Relaxed crystal structures

TiMn2Ni3Sb3 (Imm2), relaxed in r2SCAN:
{"group": "Imm2", "cell": {"a": 4.182, "b": 12.583, "c": 5.9}, "sites": [["Ti", "2a", 0, 0, 0], ["Mn", "4d", 0, 0.3343, -0.0038], ["Sb", "2a", 0, 0, 0.5002], ["Sb", "4d", 0, 0.3305, 0.4951], ["Ni", "2b", 0, 0.5, 0.2587], ["Ni", "4d", 0, 0.1627, 0.2413]]}

Fe3Ni3H2 (Cmmm), relaxed in r2SCAN:
{"group": "Cmmm", "cell": {"a": 3.521, "b": 10.606, "c": 3.832}, "sites": [["Fe", "2a", 0, 0, 0], ["Fe", "4i", 0, 0.3342, 0], ["Ni", "2c", 0.5, 0, 0.5], ["Ni", "4j", 0, 0.165, 0.5], ["H", "4j", 0, 0.3355, 0.5]]}

VMnNi2Sb2 (I-42d), relaxed in r2SCAN:
{"group": "I-42d", "cell": {"a": 5.881, "c": 11.757}, "sites": [["Mn", "4a", 0, 0, 0], ["V", "4b", 0, 0, 0.5], ["Ni", "8d", 0.2543, 0.25, 0.125], ["Sb", "8c", 0, 0, 0.2493]]}

FeNiB (Ima2), relaxed in r2SCAN:
{"group": "Ima2", "cell": {"a": 4.185, "b": 5.067, "c": 5.03}, "sites": [["Fe", "4b", 0.25, 0.1624, 0.6667], ["Ni", "4b", 0.25, 0.8398, 0.3294], ["B", "4a", 0, 0, 0.0012]]}

VMnNi2Sb2 (P-4m2), relaxed in r2SCAN:
{"group": "P-4m2", "cell": {"a": 4.154, "c": 5.893}, "sites": [["Mn", "1a", 0, 0, 0], ["V", "1c", 0.5, 0.5, 0.5], ["Sb", "1d", 0, 0, 0.5], ["Sb", "1b", 0.5, 0.5, 0], ["Ni", "2g", 0, 0.5, 0.2535]]}

NbMnNi2Sb2 (P-4m2), relaxed in r2SCAN:
{"group": "P-4m2", "cell": {"a": 4.198, "c": 6.014}, "sites": [["Mn", "1a", 0, 0, 0], ["Nb", "1c", 0.5, 0.5, 0.5], ["Sb", "1d", 0, 0, 0.5], ["Sb", "1b", 0.5, 0.5, 0], ["Ni", "2g", 0, 0.5, 0.2545]]}

Co3Ni4H3 (R3), relaxed in r2SCAN:
{"group": "R3", "cell": {"a": 6.721, "c": 6.184}, "sites": [["Ni", "3a", 0, 0, 0], ["Co", "9b", 0.4406, 0.151, 0.004], ["Ni", "9b", 0.576, 0.8621, 0.0069], ["H", "9b", 0.4331, 0.1537, 0.5051]]}

MnNi6H3 (R3), relaxed in r2SCAN:
{"group": "R3", "cell": {"a": 6.741, "c": 6.288}, "sites": [["Mn", "3a", 0, 0, 0], ["Ni", "9b", 0.4321, 0.1467, 0.0091], ["Ni", "9b", 0.5719, 0.8612, 0.0165], ["H", "9b", 0.4138, 0.1306, 0.5247]]}

VMnNi2As2 (P-4m2), relaxed in r2SCAN:
{"group": "P-4m2", "cell": {"a": 3.956, "c": 5.622}, "sites": [["Mn", "1a", 0, 0, 0], ["V", "1c", 0.5, 0.5, 0.5], ["As", "1d", 0, 0, 0.5], ["As", "1b", 0.5, 0.5, 0], ["Ni", "2g", 0, 0.5, 0.2576]]}

YFeNi (Imma), relaxed in r2SCAN:
{"group": "Imma", "cell": {"a": 5.295, "b": 4.974, "c": 7.329}, "sites": [["Y", "4e", 0, 0.25, 0.3719], ["Fe", "4a", 0, 0, 0], ["Ni", "4d", 0.25, 0.25, 0.75]]}

VMnNi2Sb2 (R3m), relaxed in r2SCAN:
{"group": "R3m", "cell": {"a": 4.136, "c": 20.581}, "sites": [["Mn", "3a", 0, 0, 0], ["V", "3a", 0, 0, 0.5], ["Sb", "3a", 0, 0, 0.2496], ["Sb", "3a", 0, 0, 0.7494], ["Ni", "3a", 0, 0, 0.1271], ["Ni", "3a", 0, 0, 0.6246]]}

VMnNi2Sb2 (P-4m2), relaxed in PBE:
{"group": "P-4m2", "cell": {"a": 4.166, "c": 5.938}, "sites": [["Mn", "1a", 0, 0, 0], ["V", "1c", 0.5, 0.5, 0.5], ["Sb", "1d", 0, 0, 0.5], ["Sb", "1b", 0.5, 0.5, 0], ["Ni", "2g", 0, 0.5, 0.2535]]}
